Relaxed point defects in Al2InSb3 (Cmc21)

Each is one defect in a periodic cell, named by the atoms that it adds and removes. Nearby atoms may have rearranged, and its site needn't be the most stable one. Unless it was free, the lattice is the bulk crystal's, which may come from another functional.

One interstitial Al atom (Al33In16Sb48, charge +3), relaxed in r2SCAN+rVV10:
97
Lattice="0 -15.3079 0 -13.2574 -7.6539 0 0 -7.6539 -14.5758" pbc="T T T"
Al -8.874 -24.315 -14.561
Al -11.087 -20.359 -14.551
In -6.546 -20.416 -14.541
Sb -2.313 -20.342 -11.955
Sb -8.931 -16.558 -11.953
Sb -4.314 -16.521 -11.958
Sb -10.997 -12.66 -11.966
Sb -8.947 -24.174 -11.901
Sb -10.97 -20.321 -11.893
Sb -2.306 -12.69 -11.949
Sb -4.312 -8.846 -11.946
Sb 0.001 -16.673 -11.779
Sb -6.574 -12.811 -11.81
Sb -0.004 -9.027 -11.798
Sb -6.614 -20.498 -11.74
Al -8.845 -14.01 -11.284
Al -11.033 -25.509 -10.959
Al -8.872 -21.674 -10.984
Al -4.377 -21.685 -10.964
Al -2.234 -17.867 -10.994
Al -11.041 -17.84 -10.957
In -6.604 -17.802 -10.962
Al -4.373 -14.05 -10.996
In -0.016 -13.985 -10.956
Al -2.241 -10.211 -10.996
In -6.618 -10.126 -10.978
In -0.022 -6.345 -10.984
Sb -8.946 -14.107 -8.485
Sb -10.953 -25.562 -8.281
Sb -8.938 -21.736 -8.315
Sb -4.311 -21.747 -8.294
Sb -10.982 -17.928 -8.279
Sb -2.3 -17.928 -8.32
Sb -4.27 -14.147 -8.312
Sb -2.326 -10.286 -8.324
Sb -6.638 -10.031 -8.151
Sb -0.027 -6.311 -8.157
Sb -13.255 -21.59 -8.139
Sb -6.613 -17.778 -8.137
In -6.515 -12.725 -7.468
Al -8.862 -16.634 -7.387
Al -11.081 -12.741 -7.397
Al -8.886 -24.201 -7.332
In -6.625 -20.477 -7.323
Al -11.02 -20.418 -7.325
Al -2.236 -20.393 -7.331
Al -4.377 -16.614 -7.329
In -0.02 -16.622 -7.314
Al -2.22 -12.745 -7.326
In -0.04 -8.992 -7.333
Al -4.365 -8.913 -7.327
Al -8.804 -14.006 -5.859
Sb -10.954 -20.328 -4.655
Sb -4.27 -16.543 -4.67
Sb -2.334 -12.699 -4.659
Sb -4.322 -8.87 -4.659
Sb -8.947 -8.805 -4.67
Sb -2.303 -5.031 -4.661
Sb -8.914 -16.495 -4.594
Sb -10.941 -12.727 -4.61
Sb -13.24 -24.348 -4.499
Sb -6.633 -20.504 -4.507
Sb -6.684 -12.855 -4.472
Sb -0.05 -9.057 -4.524
Al -8.874 -21.647 -3.661
Al -11.096 -17.861 -3.685
Al -2.201 -17.879 -3.653
In -6.533 -17.834 -3.654
Al -4.38 -14.091 -3.7
In -0.012 -13.989 -3.678
Al -10.984 -10.159 -3.683
Al -2.271 -10.236 -3.658
In -6.664 -10.08 -3.682
Al -4.393 -6.381 -3.687
In -0.076 -6.411 -3.648
Al -8.879 -14.045 -3.263
Sb -10.962 -17.918 -1.022
Sb -4.324 -14.101 -1.031
Sb -10.953 -10.273 -1.018
Sb -2.308 -10.272 -0.998
Sb -4.31 -6.45 -1.022
Sb -8.937 -6.441 -0.995
Sb -2.311 -2.617 -0.995
Sb -0.011 -13.937 -0.866
Sb -6.631 -10.112 -0.867
Sb -6.626 -17.756 -0.846
Sb -0.003 -6.285 -0.844
Sb -8.934 -14.096 -0.684
Al -11.036 -20.406 -0.073
Al -2.239 -12.754 -0.052
Al -8.868 -8.933 -0.061
Al -4.391 -8.922 -0.055
In -6.611 -5.151 -0.068
Al -4.388 -16.572 -0.039
In -0.005 -8.977 -0.018
Al -2.243 -5.098 -0.043
In -0.003 -1.314 -0.042

Sb in place of one In atom (Al32In15Sb49, charge +2), relaxed in r2SCAN+rVV10:
96
Lattice="0 -15.3079 0 -13.2574 -7.6539 0 0 -7.6539 -14.5758" pbc="T T T"
Sb -8.939 -24.196 -11.909
Sb -10.959 -20.347 -11.9
Sb -2.339 -20.33 -11.894
Sb -8.922 -16.537 -11.914
Sb -4.317 -16.545 -11.908
Sb -10.917 -12.674 -11.895
Sb -2.299 -12.694 -11.901
Sb -4.337 -8.886 -11.914
Sb -6.614 -20.515 -11.759
Sb 0 -16.669 -11.761
Sb -6.642 -12.861 -11.758
Sb -0.001 -9.103 -11.777
Al -11.047 -25.472 -10.889
Al -4.423 -21.751 -10.895
Al -8.862 -21.699 -10.925
Al -10.965 -17.876 -10.895
In -6.624 -17.83 -10.907
Al -2.21 -17.819 -10.887
Al -8.837 -14.094 -10.895
Al -4.398 -14.047 -10.926
In -0.001 -13.99 -10.906
In -6.637 -10.176 -10.906
Al -2.295 -10.224 -10.895
Sb -0.001 -6.362 -10.918
Sb -8.934 -21.756 -8.258
Sb -4.325 -14.102 -8.258
Sb -10.952 -25.557 -8.235
Sb -4.342 -21.769 -8.239
Sb -10.928 -17.941 -8.237
Sb -2.307 -17.902 -8.233
Sb -8.917 -14.113 -8.239
Sb -2.331 -10.287 -8.237
Sb -6.628 -17.767 -8.097
Sb -0.001 -13.936 -8.095
Sb -6.632 -10.113 -8.096
Sb -0.001 -6.299 -8.042
Al -8.852 -24.224 -7.275
In -6.645 -20.451 -7.265
Al -11.016 -20.427 -7.281
Al -2.293 -20.38 -7.301
Al -8.853 -16.588 -7.265
Al -4.406 -16.57 -7.275
In 0.001 -16.615 -7.252
In -6.612 -12.797 -7.265
Al -2.241 -12.773 -7.28
Al -10.965 -12.725 -7.301
In 0 -9.06 -7.273
Al -4.404 -8.936 -7.264
Sb -10.945 -20.357 -4.609
Sb -8.933 -16.532 -4.6
Sb -4.325 -16.528 -4.606
Sb -10.961 -12.709 -4.624
Sb -2.315 -12.702 -4.609
Sb -8.936 -8.872 -4.606
Sb -4.326 -8.88 -4.599
Sb -2.299 -5.054 -4.624
Sb -6.628 -20.519 -4.452
Sb -6.63 -12.865 -4.452
Sb -0.001 -9.028 -4.453
Sb 0 -16.693 -4.441
Al -11.019 -17.878 -3.65
Al -2.241 -17.875 -3.655
Al -8.867 -14.05 -3.652
In -0.002 -13.994 -3.662
Al -11.02 -10.221 -3.655
Al -4.394 -6.396 -3.652
Al -8.865 -21.702 -3.641
In -6.627 -17.828 -3.633
Al -4.396 -14.049 -3.641
In -6.635 -10.174 -3.633
Al -2.242 -10.225 -3.649
In -0.002 -6.342 -3.616
Sb -10.95 -17.922 -0.968
Sb -8.94 -14.098 -0.974
Sb -4.327 -14.102 -0.961
Sb -10.938 -10.285 -0.974
Sb -2.308 -10.269 -0.966
Sb -8.929 -6.448 -0.961
Sb -4.316 -6.446 -0.975
Sb -2.319 -2.63 -0.974
Sb -6.632 -17.763 -0.816
Sb 0 -13.936 -0.827
Sb -6.626 -10.109 -0.816
Sb 0 -6.279 -0.803
In 0.001 -1.319 -0.077
Al -11.027 -20.414 -0.046
Al -8.862 -16.577 -0.011
Al -4.397 -16.584 -0.013
Al -11.018 -12.758 0
In -6.636 -12.798 -0.004
Al -2.228 -12.761 -0.045
In 0.001 -8.974 -0.007
Al -8.859 -8.93 -0.013
Al -4.394 -8.924 -0.01
In -6.618 -5.144 -0.004
Al -2.238 -5.104 -0.001

One interstitial In atom (Al32In17Sb48, charge +1), relaxed in r2SCAN+rVV10:
97
Lattice="0 -15.3079 0 -13.2574 -7.6539 0 0 -7.6539 -14.5758" pbc="T T T"
Al -11.02 -28.032 -14.568
Al -8.874 -16.529 -14.568
Al -4.379 -16.53 -14.569
In -6.626 -12.769 -14.57
Al -2.234 -12.724 -14.569
Sb -8.951 -24.119 -11.93
Sb -10.953 -20.311 -11.924
Sb -2.304 -20.309 -11.924
Sb -8.95 -16.466 -11.894
Sb -4.305 -16.467 -11.895
Sb -10.949 -12.651 -11.894
Sb -2.307 -12.65 -11.896
Sb -4.304 -8.812 -11.929
Sb -13.25 -24.291 -11.76
Sb -6.627 -20.472 -11.76
Sb -0.003 -8.982 -11.759
Sb -6.628 -12.808 -11.745
Al -8.87 -21.643 -10.952
Al -4.387 -21.644 -10.951
Al -11.036 -17.833 -10.967
In -6.628 -17.771 -10.983
Al -2.219 -17.833 -10.966
In -6.629 -10.094 -10.999
Al -11.019 -25.473 -10.945
Al -8.863 -13.986 -10.932
Al -4.394 -13.986 -10.934
In 0.001 -13.95 -10.934
Al -2.236 -10.165 -10.945
In -0.002 -6.295 -10.933
Sb -10.931 -25.553 -8.271
Sb -8.967 -21.691 -8.276
Sb -4.289 -21.692 -8.276
Sb -11.023 -17.909 -8.297
Sb -2.232 -17.907 -8.297
Sb -2.324 -10.246 -8.27
Sb -8.915 -14.047 -8.243
Sb -4.34 -14.048 -8.245
Sb -6.628 -9.871 -8.185
Sb -6.628 -17.796 -8.148
Sb -13.248 -13.909 -8.113
Sb -0.009 -13.91 -8.114
In -6.625 -12.505 -7.362
In -13.218 -24.244 -7.283
Al -8.903 -24.154 -7.295
In -6.627 -20.478 -7.287
Al -11.048 -20.37 -7.296
Al -2.206 -20.369 -7.297
Al -8.936 -16.613 -7.336
Al -4.32 -16.612 -7.336
Al -11.022 -12.718 -7.287
Al -2.232 -12.719 -7.287
In -0.035 -8.936 -7.283
Al -4.352 -8.846 -7.295
In -6.629 -15.28 -6.073
Sb -10.964 -20.342 -4.629
Sb -9.014 -16.542 -4.591
Sb -4.246 -16.543 -4.591
Sb -10.962 -12.663 -4.618
Sb -2.298 -12.661 -4.619
Sb -8.958 -8.824 -4.625
Sb -4.301 -8.824 -4.625
Sb -2.296 -5.033 -4.63
Sb -13.239 -24.31 -4.47
Sb -6.629 -20.511 -4.472
Sb -0.017 -9.002 -4.469
Sb -6.628 -12.705 -4.441
Al -8.879 -13.996 -3.657
Al -4.381 -13.996 -3.656
Al -8.879 -21.661 -3.644
Al -11.105 -17.902 -3.61
Al -2.154 -17.901 -3.61
In -6.631 -17.841 -3.613
In -13.256 -13.975 -3.632
In -0.007 -13.975 -3.633
Al -11.017 -10.187 -3.641
Al -2.243 -10.186 -3.643
In -6.63 -9.993 -3.585
Al -4.381 -6.352 -3.645
Sb -10.957 -17.898 -0.955
Sb -8.934 -14.056 -0.989
Sb -4.321 -14.057 -0.989
Sb -10.941 -10.236 -0.973
Sb -2.313 -10.234 -0.974
Sb -8.939 -6.403 -0.973
Sb -4.316 -6.404 -0.974
Sb -2.296 -2.589 -0.955
Sb -13.254 -21.555 -0.821
Sb -6.628 -17.726 -0.805
Sb -6.628 -10.054 -0.776
Sb -0.003 -6.247 -0.821
Al -8.87 -16.535 -0.025
Al -4.383 -16.536 -0.024
In -6.627 -12.765 -0.006
Al -11.022 -12.719 -0.02
Al -2.232 -12.718 -0.02
In -13.247 -8.937 0.001
In -0.004 -8.937 0

In in place of one Sb atom (Al32In17Sb47, charge -2), relaxed in r2SCAN+rVV10:
96
Lattice="0 -15.3079 0 -13.2574 -7.6539 0 0 -7.6539 -14.5758" pbc="T T T"
Al -11.01 -28.04 -14.564
In -13.256 -24.262 -14.552
Al -8.861 -24.226 -14.552
Al -4.39 -24.216 -14.551
Al -11.028 -20.393 -14.57
In -6.623 -20.442 -14.551
Al -2.245 -20.386 -14.564
Al -8.864 -16.561 -14.551
Al -4.392 -16.573 -14.552
In -6.631 -12.789 -14.551
Al -2.227 -12.739 -14.57
In -13.255 -16.628 -14.543
Sb -8.942 -24.171 -11.88
Sb -2.28 -20.36 -11.915
Sb -10.954 -20.332 -11.894
Sb -8.944 -16.502 -11.875
Sb -4.317 -16.518 -11.88
Sb -10.981 -12.707 -11.915
Sb -2.306 -12.678 -11.894
Sb -4.314 -8.85 -11.876
Sb -6.628 -20.5 -11.733
Sb 0 -16.684 -11.726
Sb -6.63 -12.846 -11.734
Sb 0.001 -8.989 -11.748
Al -11.02 -25.546 -10.917
Al -8.871 -21.682 -10.929
Al -4.374 -21.661 -10.921
Al -11.043 -17.851 -10.909
Al -2.24 -17.892 -10.917
In -6.636 -17.804 -10.903
Al -8.886 -14.006 -10.921
Al -4.389 -14.028 -10.929
In -0.002 -13.985 -10.909
In -6.624 -10.15 -10.904
Al -2.215 -10.197 -10.908
In -0.003 -6.329 -10.709
Sb -8.952 -21.726 -8.255
Sb -4.302 -14.071 -8.255
Sb -10.909 -25.56 -8.241
Sb -4.355 -21.714 -8.244
Sb -10.978 -17.918 -8.237
Sb -2.347 -17.904 -8.24
Sb -8.899 -14.059 -8.243
Sb -2.275 -10.26 -8.236
Sb -6.639 -17.736 -8.08
Sb 0.001 -13.932 -8.083
Sb -6.616 -10.082 -8.082
In 0.001 -6.131 -7.996
In -13.256 -24.303 -7.299
Al -8.856 -24.195 -7.299
Al -11.021 -20.381 -7.288
In -6.651 -20.435 -7.286
Al -2.232 -20.403 -7.283
Al -8.891 -16.556 -7.306
Al -4.398 -16.541 -7.299
In -13.253 -16.418 -7.349
Al -11.021 -12.75 -7.284
In -6.601 -12.781 -7.285
Al -2.231 -12.725 -7.289
Al -4.362 -8.901 -7.306
Sb -10.949 -20.329 -4.605
Sb -8.947 -16.497 -4.613
Sb -4.322 -16.504 -4.614
Sb -10.921 -12.67 -4.593
Sb -2.308 -12.674 -4.605
Sb -8.935 -8.849 -4.615
Sb -4.311 -8.844 -4.613
Sb -2.335 -5.013 -4.592
Sb -13.256 -24.331 -4.459
Sb -6.629 -20.492 -4.453
Sb -6.626 -12.838 -4.453
Sb 0.001 -9.045 -4.487
In -0.001 -6.34 -3.683
Al -8.865 -21.678 -3.643
Al -2.243 -17.858 -3.629
Al -11.039 -17.841 -3.633
In -6.638 -17.795 -3.635
Al -8.864 -14.019 -3.619
Al -4.392 -14.024 -3.643
In -0.001 -13.982 -3.622
Al -11.014 -10.205 -3.63
Al -2.22 -10.187 -3.634
In -6.621 -10.141 -3.635
Al -4.393 -6.365 -3.619
Sb -10.944 -17.909 -0.96
Sb -4.321 -14.088 -0.968
Sb -10.94 -10.252 -0.959
Sb -2.311 -10.255 -0.961
Sb -8.935 -6.433 -0.969
Sb -2.314 -2.598 -0.958
Sb -8.933 -14.091 -0.942
Sb -4.323 -6.438 -0.943
Sb -6.625 -17.749 -0.806
Sb 0 -13.923 -0.804
Sb -6.631 -10.094 -0.806
Sb 0 -6.268 -0.835

Al in place of one Sb atom (Al33In16Sb47, charge -2), relaxed in r2SCAN+rVV10:
96
Lattice="0 -15.3079 0 -13.2574 -7.6539 0 0 -7.6539 -14.5758" pbc="T T T"
Al -11.017 -28.042 -14.555
In -13.256 -24.263 -14.55
Al -8.865 -24.224 -14.558
Al -4.389 -24.217 -14.554
Al -11.028 -20.391 -14.566
In -6.624 -20.445 -14.551
Al -2.238 -20.387 -14.555
Al -8.866 -16.563 -14.555
Al -4.389 -16.57 -14.558
In -6.629 -12.79 -14.551
Al -2.227 -12.737 -14.566
In -13.256 -16.621 -14.534
Sb -8.944 -24.169 -11.885
Sb -2.266 -20.364 -11.901
Sb -10.952 -20.329 -11.891
Sb -8.946 -16.503 -11.879
Sb -4.314 -16.516 -11.884
Sb -10.993 -12.711 -11.9
Sb -2.308 -12.674 -11.891
Sb -4.312 -8.85 -11.879
Sb -6.626 -20.502 -11.733
Sb 0 -16.685 -11.726
Sb -6.633 -12.848 -11.732
Sb 0 -8.971 -11.734
Al -11.019 -25.545 -10.916
Al -8.871 -21.683 -10.927
Al -4.37 -21.663 -10.92
Al -2.24 -17.89 -10.916
Al -11.046 -17.847 -10.907
In -6.636 -17.802 -10.909
Al -8.89 -14.009 -10.919
Al -4.389 -14.029 -10.926
In -0.002 -13.985 -10.913
Al -2.213 -10.193 -10.906
In -6.624 -10.149 -10.91
In -0.002 -6.321 -10.647
Sb -8.948 -21.729 -8.251
Sb -4.305 -14.075 -8.251
Sb -10.921 -25.58 -8.239
Sb -4.324 -21.714 -8.243
Sb -10.991 -17.902 -8.234
Sb -2.334 -17.924 -8.239
Sb -8.93 -14.06 -8.241
Sb -2.262 -10.245 -8.233
Sb -13.256 -21.582 -8.087
Sb -6.635 -17.738 -8.084
Sb -6.619 -10.084 -8.085
Al 0.001 -6.18 -8.03
In -13.253 -16.359 -7.364
In -13.255 -24.298 -7.305
Al -8.866 -24.207 -7.298
Al -11.022 -20.373 -7.292
In -6.634 -20.44 -7.288
Al -8.89 -16.558 -7.31
Al -4.388 -16.553 -7.297
Al -11.104 -12.789 -7.311
In -6.618 -12.786 -7.288
Al -2.229 -12.717 -7.292
Al -4.363 -8.903 -7.31
Al -2.15 -5.134 -7.311
Sb -10.947 -20.329 -4.607
Sb -8.945 -16.499 -4.617
Sb -4.318 -16.508 -4.611
Sb -10.935 -12.675 -4.613
Sb -2.309 -12.673 -4.608
Sb -8.939 -8.852 -4.612
Sb -4.312 -8.847 -4.617
Sb -2.322 -5.02 -4.614
Sb -13.256 -24.331 -4.464
Sb -6.627 -20.497 -4.454
Sb -6.628 -12.843 -4.454
Sb 0.001 -9.038 -4.503
In -0.001 -6.342 -3.67
Al -8.866 -21.68 -3.641
Al -2.237 -17.867 -3.635
Al -11.041 -17.84 -3.64
In -6.637 -17.798 -3.636
Al -8.874 -14.018 -3.63
Al -4.391 -14.026 -3.641
In -0.001 -13.982 -3.627
Al -11.02 -10.213 -3.635
Al -2.217 -10.185 -3.64
In -6.623 -10.144 -3.636
Al -4.384 -6.365 -3.63
Sb -10.947 -17.912 -0.963
Sb -4.317 -14.086 -0.965
Sb -10.946 -10.253 -0.96
Sb -2.308 -10.257 -0.964
Sb -8.939 -6.431 -0.965
Sb -4.319 -6.435 -0.95
Sb -2.31 -2.599 -0.96
Sb -8.937 -14.088 -0.95
Sb -6.626 -17.749 -0.807
Sb 0 -13.923 -0.809
Sb -6.631 -10.095 -0.807
Sb 0 -6.267 -0.828
